Relaxed structures from a DFT study of Nb (Im-3m)

They can include metastable forms and reference structures, such as a clean host or a free molecule. Learned potentials proposed many of the starting structures, and made any amorphous part.

A crystal (Nb), relaxed in rev-vdW-DF2:
1
Lattice="-1.6462 1.6462 1.6462 1.6462 -1.6462 1.6462 1.6462 1.6462 -1.6462" pbc="T T T"
Nb 0 0 0

A crystal (Nb), relaxed in r2SCAN+rVV10:
1
Lattice="-1.647 1.647 1.647 1.647 -1.647 1.647 1.647 1.647 -1.647" pbc="T T T"
Nb 0 0 0

A crystal (Nb), relaxed in optB88-vdW:
1
Lattice="-1.6524 1.6524 1.6524 1.6524 -1.6524 1.6524 1.6524 1.6524 -1.6524" pbc="T T T"
Nb 0 0 0

A crystal (Nb), relaxed in RPBE:
1
Lattice="-1.6645 1.6645 1.6645 1.6645 -1.6645 1.6645 1.6645 1.6645 -1.6645" pbc="T T T"
Nb 0 0 0
